Relaxed structures from a DFT study of interstitial Cl at the 30° Shockley partial in Ge (Fd-3m)

They can include metastable forms and reference structures, such as a clean host or a free molecule. Learned potentials proposed many of the starting structures, and made any amorphous part.

The defect in the dipole's cell (ClGe576, charge +1), relaxed in r2SCAN:
577
Lattice="21.4749 -19.7064 0.976 20.3655 19.7064 -0.8394 0 0 16.0607" pbc="T T T"
Ge 12.511 9.426 -0.336
Ge 28.771 10.248 -0.28
Ge 17.22 6.146 -0.163
Ge 26.495 6.957 -0.191
Ge 19.521 9.418 -0.151
Ge 26.47 9.409 -0.2
Ge 14.85 10.238 -0.214
Ge 14.876 12.709 -0.186
Ge 21.941 2.86 -0.054
Ge 17.275 3.685 -0.094
Ge 24.247 3.681 -0.082
Ge 24.187 6.138 -0.139
Ge 19.542 6.957 -0.136
Ge 21.841 10.233 -0.149
Ge 21.85 12.694 -0.116
Ge 17.215 13.519 -0.124
Ge 24.165 13.514 -0.147
Ge 24.205 15.973 -0.075
Ge 17.28 15.982 -0.04
Ge 19.619 16.81 -0.022
Ge 19.742 -0.416 0.088
Ge 15.195 0.405 0.074
Ge 22.042 0.402 0.064
Ge 12.93 -0.429 0.155
Ge 12.967 -2.901 0.288
Ge 26.887 -2.863 0.263
Ge 29.33 -6.947 0.428
Ge 10.745 -6.304 0.462
Ge 31.66 -6.079 0.537
Ge 10.738 -3.896 0.459
Ge 31.664 -3.583 0.46
Ge 8.408 -7.025 0.583
Ge 6.141 -2.892 0.7
Ge 34.046 -2.843 0.916
Ge 6.207 -0.406 0.874
Ge 3.951 0.433 0.976
Ge 41.301 -0.424 1.116
Ge 39.014 0.414 1.183
Ge 4.234 2.89 1.208
Ge 6.602 3.692 1.282
Ge 34.289 -0.406 1.414
Ge 6.649 6.159 1.372
Ge 34.566 3.747 1.512
Ge 34.584 6.189 1.552
Ge 8.997 6.945 1.582
Ge 11.347 10.273 1.645
Ge 32.268 2.947 1.738
Ge 13.708 6.139 1.747
Ge 29.963 6.995 1.67
Ge 29.943 9.438 1.694
Ge 9.598 -0.652 1.792
Ge 11.432 2.813 1.754
Ge 13.751 3.673 1.832
Ge 27.667 6.144 1.803
Ge 16.037 6.959 1.828
Ge 16.025 9.425 1.807
Ge 25.311 10.226 1.815
Ge 25.311 12.678 1.842
Ge 18.454 2.863 1.938
Ge 25.42 2.863 1.926
Ge 20.768 3.679 1.941
Ge 27.719 3.688 1.856
Ge 20.709 6.138 1.881
Ge 23.023 6.953 1.868
Ge 22.999 9.41 1.855
Ge 18.354 10.237 1.853
Ge 18.372 12.701 1.887
Ge 20.698 13.518 1.899
Ge 30.108 -0.374 2.024
Ge 25.545 0.405 2.023
Ge 20.754 15.979 1.98
Ge 23.076 16.809 1.954
Ge 16.281 -0.42 2.135
Ge 23.245 -0.417 2.064
Ge 11.746 0.386 2.135
Ge 18.581 0.406 2.092
Ge 18.764 -16.818 2.205
Ge 21.085 -15.987 2.178
Ge 21.067 -3.69 2.212
Ge 16.419 -2.878 2.228
Ge 23.38 -2.874 2.214
Ge 21.141 -13.526 2.258
Ge 16.524 -12.695 2.316
Ge 23.466 -12.707 2.27
Ge 16.525 -10.242 2.341
Ge 23.484 -10.244 2.303
Ge 18.836 -9.423 2.3
Ge 25.812 -9.43 2.348
Ge 18.813 -6.966 2.285
Ge 25.802 -6.965 2.327
Ge 21.126 -6.149 2.273
Ge 14.125 -3.712 2.294
Ge 28.09 -3.673 2.315
Ge 14.171 -6.169 2.351
Ge 28.129 -6.14 2.406
Ge 9.58 -3.008 2.433
Ge 30.407 -2.804 2.395
Ge 30.493 -10.275 2.513
Ge 11.895 -9.468 2.46
Ge 11.879 -7.027 2.481
Ge 32.267 0.611 2.484
Ge 32.842 -6.948 2.575
Ge 7.252 -6.217 2.608
Ge 7.275 -3.777 2.653
Ge 35.195 -6.173 2.796
Ge 7.58 0.38 2.801
Ge 35.251 -3.709 2.889
Ge 37.616 -2.898 2.958
Ge 2.841 -0.424 2.977
Ge 0.557 0.418 3.043
Ge 37.921 -0.442 3.198
Ge 35.673 0.404 3.32
Ge 7.801 2.827 3.272
Ge 35.71 2.883 3.476
Ge 10.174 6.084 3.626
Ge 33.43 7.004 3.575
Ge 10.171 3.588 3.687
Ge 31.108 3.872 3.695
Ge 31.092 6.28 3.695
Ge 12.509 6.94 3.728
Ge 12.513 9.424 3.682
Ge 28.787 10.235 3.729
Ge 26.504 6.964 3.817
Ge 26.475 9.417 3.811
Ge 14.851 10.235 3.807
Ge 14.874 12.705 3.839
Ge 14.944 2.855 3.884
Ge 28.873 2.883 3.87
Ge 17.267 3.679 3.923
Ge 24.252 3.681 3.929
Ge 17.213 6.141 3.853
Ge 24.196 6.139 3.873
Ge 19.536 6.955 3.879
Ge 19.52 9.417 3.863
Ge 21.841 10.234 3.865
Ge 21.857 12.696 3.896
Ge 17.212 13.516 3.899
Ge 24.175 13.516 3.865
Ge 24.227 15.976 3.934
Ge 28.906 0.413 4.001
Ge 21.947 2.863 3.958
Ge 17.277 15.979 3.991
Ge 19.612 16.807 4.004
Ge 19.786 -0.414 4.09
Ge 26.639 -0.413 4.084
Ge 15.069 0.401 4.122
Ge 22.084 0.405 4.066
Ge 22.224 -16.815 4.181
Ge 17.639 -15.977 4.237
Ge 24.561 -15.984 4.198
Ge 17.592 -3.696 4.236
Ge 24.562 -3.692 4.246
Ge 19.895 -2.871 4.207
Ge 12.761 -0.455 4.232
Ge 17.677 -13.52 4.307
Ge 24.623 -13.522 4.282
Ge 19.99 -12.7 4.274
Ge 26.962 -12.71 4.345
Ge 19.998 -10.24 4.305
Ge 22.317 -9.425 4.306
Ge 15.344 -6.974 4.347
Ge 22.296 -6.965 4.291
Ge 17.65 -6.152 4.294
Ge 24.617 -6.152 4.318
Ge 12.968 -2.903 4.31
Ge 26.878 -2.862 4.283
Ge 13.067 -10.27 4.438
Ge 26.989 -10.239 4.37
Ge 15.367 -9.426 4.357
Ge 29.337 -6.941 4.441
Ge 29.327 -9.426 4.491
Ge 10.698 -6.175 4.484
Ge 31.676 -6.086 4.541
Ge 10.68 -3.711 4.49
Ge 31.686 -3.591 4.47
Ge 8.404 -7.023 4.597
Ge 6.186 -2.923 4.705
Ge 6.407 -0.456 4.821
Ge 34.079 -2.849 4.883
Ge 4.106 0.411 4.942
Ge 32.303 0.65 5.008
Ge 41.253 -0.428 5.179
Ge 4.258 2.88 5.211
Ge 34.456 -0.416 5.282
Ge 38.971 0.413 5.261
Ge 6.617 3.684 5.277
Ge 6.659 6.154 5.376
Ge 34.59 3.779 5.493
Ge 32.289 3.008 5.626
Ge 34.594 6.214 5.563
Ge 9.003 6.944 5.592
Ge 29.949 7.021 5.735
Ge 29.938 9.456 5.735
Ge 11.346 10.275 5.659
Ge 11.4 2.795 5.784
Ge 13.698 6.125 5.768
Ge 27.657 6.159 5.825
Ge 16.03 6.948 5.846
Ge 16.025 9.414 5.824
Ge 25.309 10.225 5.829
Ge 30.247 -0.365 5.944
Ge 18.457 2.865 5.949
Ge 25.41 2.869 5.948
Ge 13.734 3.653 5.853
Ge 27.705 3.704 5.867
Ge 20.71 6.14 5.892
Ge 23.024 6.954 5.878
Ge 22.997 9.41 5.868
Ge 18.355 10.229 5.868
Ge 18.378 12.693 5.9
Ge 25.305 12.675 5.862
Ge 20.704 13.515 5.912
Ge 20.769 3.682 5.952
Ge 20.768 15.976 5.991
Ge 23.091 16.809 5.962
Ge 16.316 -0.42 6.099
Ge 23.215 -0.416 6.107
Ge 18.605 0.408 6.072
Ge 25.504 0.411 6.08
Ge 18.762 -16.817 6.231
Ge 21.083 -15.983 6.202
Ge 21.065 -3.689 6.229
Ge 16.423 -2.878 6.234
Ge 23.376 -2.872 6.232
Ge 21.139 -13.522 6.277
Ge 16.533 -12.683 6.326
Ge 23.464 -12.7 6.289
Ge 23.486 -10.237 6.319
Ge 18.84 -9.418 6.317
Ge 18.813 -6.962 6.305
Ge 25.809 -6.955 6.341
Ge 21.125 -6.147 6.292
Ge 14.131 -3.714 6.314
Ge 28.104 -3.658 6.329
Ge 11.573 0.359 6.257
Ge 16.529 -10.233 6.356
Ge 11.895 -9.465 6.448
Ge 25.816 -9.422 6.366
Ge 11.883 -7.028 6.444
Ge 14.177 -6.169 6.358
Ge 28.141 -6.13 6.418
Ge 30.439 -2.8 6.401
Ge 30.494 -10.276 6.527
Ge 32.836 -6.944 6.595
Ge 7.246 -6.223 6.629
Ge 9.548 -2.999 6.582
Ge 7.253 -3.786 6.703
Ge 35.183 -6.158 6.812
Ge 35.223 -3.687 6.912
Ge 2.915 -0.424 6.937
Ge 7.395 0.417 6.924
Ge 37.587 -2.888 6.976
Ge 0.631 0.419 7.016
Ge 37.764 -0.419 7.244
Ge 9.53 -0.646 7.256
Ge 7.765 2.85 7.306
Ge 35.465 0.439 7.367
Ge 35.66 2.909 7.488
Ge 10.166 6.089 7.645
Ge 33.43 7.014 7.59
Ge 10.153 3.595 7.709
Ge 31.147 3.731 7.692
Ge 31.128 6.183 7.701
Ge 12.504 6.941 7.743
Ge 12.512 9.424 7.695
Ge 28.769 10.254 7.749
Ge 26.488 6.968 7.834
Ge 26.467 9.417 7.828
Ge 14.851 10.236 7.817
Ge 14.877 12.708 7.845
Ge 29.054 0.442 7.95
Ge 14.96 2.855 7.897
Ge 28.865 2.894 7.871
Ge 17.275 3.685 7.937
Ge 24.24 3.686 7.945
Ge 17.22 6.145 7.869
Ge 24.183 6.142 7.89
Ge 19.542 6.957 7.895
Ge 19.522 9.418 7.881
Ge 21.842 10.232 7.882
Ge 21.851 12.693 7.915
Ge 17.217 13.516 7.906
Ge 24.167 13.513 7.884
Ge 21.935 2.863 7.974
Ge 17.281 15.979 7.992
Ge 24.208 15.972 7.957
Ge 19.621 16.808 8.009
Ge 19.733 -0.415 8.114
Ge 26.748 -0.406 8.06
Ge 15.195 0.405 8.105
Ge 22.029 0.405 8.088
Ge 22.242 -16.815 8.19
Ge 24.576 -15.986 8.203
Ge 19.885 -2.872 8.223
Ge 12.93 -0.428 8.185
Ge 17.616 -15.986 8.255
Ge 17.665 -13.524 8.323
Ge 24.631 -13.524 8.291
Ge 19.982 -12.704 8.292
Ge 19.998 -10.243 8.321
Ge 22.317 -9.424 8.323
Ge 22.301 -6.962 8.305
Ge 17.639 -6.15 8.31
Ge 24.624 -6.147 8.332
Ge 17.582 -3.692 8.252
Ge 24.568 -3.685 8.259
Ge 12.968 -2.9 8.319
Ge 26.89 -2.86 8.297
Ge 26.97 -12.718 8.355
Ge 26.991 -10.245 8.384
Ge 15.361 -9.429 8.374
Ge 15.333 -6.976 8.365
Ge 13.049 -10.246 8.455
Ge 29.327 -9.428 8.506
Ge 29.331 -6.943 8.459
Ge 10.746 -6.303 8.492
Ge 10.738 -3.896 8.49
Ge 31.668 -3.589 8.5
Ge 8.407 -7.021 8.613
Ge 31.666 -6.086 8.562
Ge 6.144 -2.894 8.731
Ge 34.042 -2.832 8.917
Ge 6.212 -0.408 8.906
Ge 3.957 0.432 9.009
Ge 41.308 -0.426 9.144
Ge 39.025 0.414 9.21
Ge 4.237 2.89 9.24
Ge 6.604 3.692 9.313
Ge 34.279 -0.384 9.366
Ge 6.65 6.159 9.403
Ge 34.564 3.768 9.533
Ge 34.585 6.206 9.578
Ge 8.998 6.945 9.613
Ge 32.251 3.018 9.731
Ge 29.952 7.018 9.709
Ge 29.939 9.454 9.729
Ge 11.347 10.272 9.673
Ge 9.6 -0.653 9.824
Ge 11.432 2.813 9.785
Ge 13.708 6.139 9.778
Ge 27.658 6.163 9.829
Ge 16.025 9.426 9.84
Ge 25.311 10.227 9.848
Ge 13.752 3.673 9.864
Ge 27.703 3.712 9.879
Ge 20.709 6.138 9.912
Ge 16.037 6.96 9.859
Ge 23.023 6.954 9.9
Ge 22.999 9.411 9.887
Ge 18.354 10.237 9.884
Ge 18.372 12.7 9.919
Ge 25.311 12.678 9.874
Ge 20.698 13.517 9.93
Ge 30.088 -0.377 10.03
Ge 25.523 0.41 10.038
Ge 18.453 2.863 9.969
Ge 25.411 2.869 9.952
Ge 20.767 3.679 9.972
Ge 20.754 15.978 10.012
Ge 23.076 16.808 9.985
Ge 23.229 -0.415 10.084
Ge 18.58 0.407 10.123
Ge 18.769 -16.818 10.236
Ge 21.089 -15.986 10.209
Ge 21.064 -3.689 10.24
Ge 23.375 -2.871 10.242
Ge 16.28 -0.419 10.166
Ge 11.747 0.386 10.166
Ge 21.142 -13.525 10.289
Ge 16.526 -12.689 10.345
Ge 23.467 -12.706 10.301
Ge 23.485 -10.243 10.333
Ge 18.837 -9.421 10.33
Ge 18.813 -6.964 10.315
Ge 21.126 -6.147 10.303
Ge 14.125 -3.711 10.325
Ge 28.087 -3.672 10.349
Ge 16.419 -2.877 10.259
Ge 32.251 0.661 10.32
Ge 16.526 -10.237 10.37
Ge 25.813 -9.428 10.379
Ge 25.802 -6.963 10.357
Ge 14.171 -6.166 10.382
Ge 28.131 -6.139 10.438
Ge 30.407 -2.805 10.43
Ge 30.493 -10.275 10.544
Ge 11.895 -9.462 10.494
Ge 11.88 -7.023 10.514
Ge 9.582 -3.009 10.464
Ge 32.841 -6.949 10.606
Ge 7.254 -6.218 10.642
Ge 7.277 -3.778 10.686
Ge 35.189 -6.16 10.817
Ge 7.582 0.379 10.834
Ge 35.231 -3.693 10.918
Ge 37.604 -2.897 10.981
Ge 2.842 -0.426 11.007
Ge 0.559 0.417 11.071
Ge 37.898 -0.439 11.202
Ge 35.64 0.392 11.303
Ge 7.801 2.827 11.303
Ge 35.696 2.875 11.487
Ge 33.428 7.001 11.608
Ge 10.172 3.588 11.718
Ge 31.099 3.875 11.722
Ge 10.175 6.085 11.657
Ge 31.089 6.281 11.723
Ge 12.512 9.427 11.712
Ge 12.509 6.942 11.758
Ge 26.475 9.418 11.845
Ge 14.848 10.244 11.835
Ge 28.787 10.235 11.77
Ge 14.945 2.856 11.916
Ge 28.856 2.896 11.877
Ge 17.213 6.141 11.884
Ge 24.196 6.139 11.905
Ge 19.536 6.955 11.911
Ge 26.504 6.966 11.852
Ge 19.52 9.417 11.894
Ge 21.841 10.234 11.897
Ge 14.867 12.718 11.868
Ge 21.857 12.696 11.928
Ge 17.208 13.52 11.928
Ge 24.175 13.515 11.898
Ge 28.865 0.432 11.989
Ge 21.946 2.862 11.99
Ge 17.268 3.679 11.955
Ge 24.252 3.681 11.962
Ge 17.266 15.983 12.019
Ge 24.227 15.976 11.966
Ge 19.603 16.808 12.03
Ge 19.786 -0.414 12.12
Ge 26.612 -0.412 12.089
Ge 22.084 0.405 12.096
Ge 22.224 -16.816 12.212
Ge 24.561 -15.985 12.229
Ge 19.895 -2.872 12.238
Ge 15.07 0.402 12.154
Ge 17.63 -15.984 12.262
Ge 17.672 -13.526 12.335
Ge 24.623 -13.522 12.313
Ge 19.986 -12.704 12.304
Ge 19.995 -10.243 12.335
Ge 22.314 -9.427 12.337
Ge 22.294 -6.966 12.32
Ge 17.65 -6.153 12.324
Ge 24.615 -6.153 12.348
Ge 17.592 -3.696 12.266
Ge 24.554 -3.693 12.273
Ge 12.969 -2.903 12.342
Ge 26.866 -2.86 12.31
Ge 12.763 -0.454 12.264
Ge 26.961 -12.711 12.375
Ge 26.988 -10.241 12.401
Ge 15.366 -9.427 12.388
Ge 15.344 -6.975 12.377
Ge 13.067 -10.272 12.469
Ge 29.327 -9.427 12.521
Ge 29.336 -6.943 12.474
Ge 10.699 -6.175 12.518
Ge 10.681 -3.711 12.523
Ge 31.685 -3.596 12.504
Ge 8.404 -7.023 12.634
Ge 31.676 -6.09 12.572
Ge 6.185 -2.923 12.736
Ge 32.287 0.605 12.845
Ge 34.071 -2.834 12.919
Ge 6.405 -0.456 12.853
Ge 4.103 0.41 12.973
Ge 41.237 -0.425 13.198
Ge 4.258 2.88 13.242
Ge 34.441 -0.4 13.282
Ge 38.952 0.414 13.273
Ge 6.617 3.684 13.308
Ge 6.658 6.154 13.407
Ge 34.575 3.747 13.518
Ge 32.281 2.937 13.615
Ge 34.588 6.188 13.59
Ge 9.002 6.944 13.623
Ge 11.345 10.278 13.69
Ge 11.401 2.796 13.815
Ge 13.697 6.127 13.798
Ge 29.959 7 13.777
Ge 29.943 9.441 13.772
Ge 30.23 -0.384 13.893
Ge 13.734 3.655 13.884
Ge 27.71 3.697 13.898
Ge 20.711 6.138 13.924
Ge 27.66 6.152 13.857
Ge 16.029 6.951 13.875
Ge 23.025 6.952 13.911
Ge 16.022 9.419 13.852
Ge 22.998 9.409 13.9
Ge 18.353 10.232 13.898
Ge 25.31 10.223 13.863
Ge 18.375 12.696 13.93
Ge 25.305 12.674 13.895
Ge 20.701 13.517 13.942
Ge 18.459 2.864 13.981
Ge 25.414 2.865 13.979
Ge 20.771 3.68 13.985
Ge 20.762 15.978 14.018
Ge 23.086 16.81 13.991
Ge 16.32 -0.421 14.132
Ge 23.22 -0.418 14.137
Ge 18.61 0.407 14.106
Ge 25.511 0.407 14.11
Ge 21.076 -15.985 14.23
Ge 18.753 -16.818 14.258
Ge 21.135 -13.525 14.307
Ge 23.46 -12.703 14.319
Ge 23.482 -10.241 14.349
Ge 18.836 -9.424 14.348
Ge 18.811 -6.966 14.336
Ge 21.124 -6.15 14.322
Ge 14.132 -3.716 14.345
Ge 21.064 -3.691 14.26
Ge 28.088 -3.672 14.35
Ge 16.424 -2.879 14.265
Ge 23.375 -2.874 14.264
Ge 11.573 0.36 14.287
Ge 16.526 -12.695 14.355
Ge 16.525 -10.242 14.386
Ge 25.811 -9.428 14.396
Ge 25.803 -6.963 14.371
Ge 14.177 -6.172 14.39
Ge 28.131 -6.139 14.449
Ge 30.411 -2.812 14.414
Ge 11.896 -9.471 14.481
Ge 11.884 -7.032 14.476
Ge 30.494 -10.276 14.558
Ge 32.833 -6.941 14.631
Ge 9.548 -2.998 14.612
Ge 7.245 -6.222 14.663
Ge 7.253 -3.785 14.735
Ge 35.178 -6.146 14.845
Ge 35.217 -3.673 14.951
Ge 37.584 -2.879 15.007
Ge 2.903 -0.422 14.965
Ge 0.615 0.418 15.042
Ge 7.394 0.418 14.955
Ge 9.529 -0.646 15.286
Ge 37.758 -0.41 15.265
Ge 7.765 2.851 15.337
Ge 35.454 0.422 15.419
Ge 35.654 2.893 15.52
Ge 33.431 6.992 15.62
Cl 32.28 -0.355 15.677
Ge 10.153 3.596 15.74
Ge 31.169 3.646 15.727
Ge 10.165 6.089 15.676
Ge 31.143 6.121 15.732
Ge 12.503 6.942 15.774
Ge 14.96 2.855 15.927
Ge 28.867 2.866 15.899
Ge 29.063 0.417 15.958
Ge 26.755 -0.407 16.097
Ge 22.236 -16.816 16.218
Ge 24.572 -15.987 16.232
Ge 17.606 -15.989 16.284
Ge 24.628 -13.525 16.32
Ge 19.979 -12.706 16.322
Ge 22.299 -6.965 16.336
Ge 17.638 -6.153 16.341
Ge 17.583 -3.694 16.283
Ge 24.568 -3.689 16.29
Ge 19.887 -2.874 16.255
Ge 17.663 -13.529 16.353
Ge 26.967 -12.72 16.384
Ge 19.996 -10.245 16.352
Ge 26.989 -10.248 16.414
Ge 15.359 -9.437 16.404
Ge 22.315 -9.427 16.353
Ge 15.332 -6.982 16.395
Ge 24.621 -6.15 16.362
Ge 13.049 -10.262 16.485
Ge 29.324 -9.43 16.535
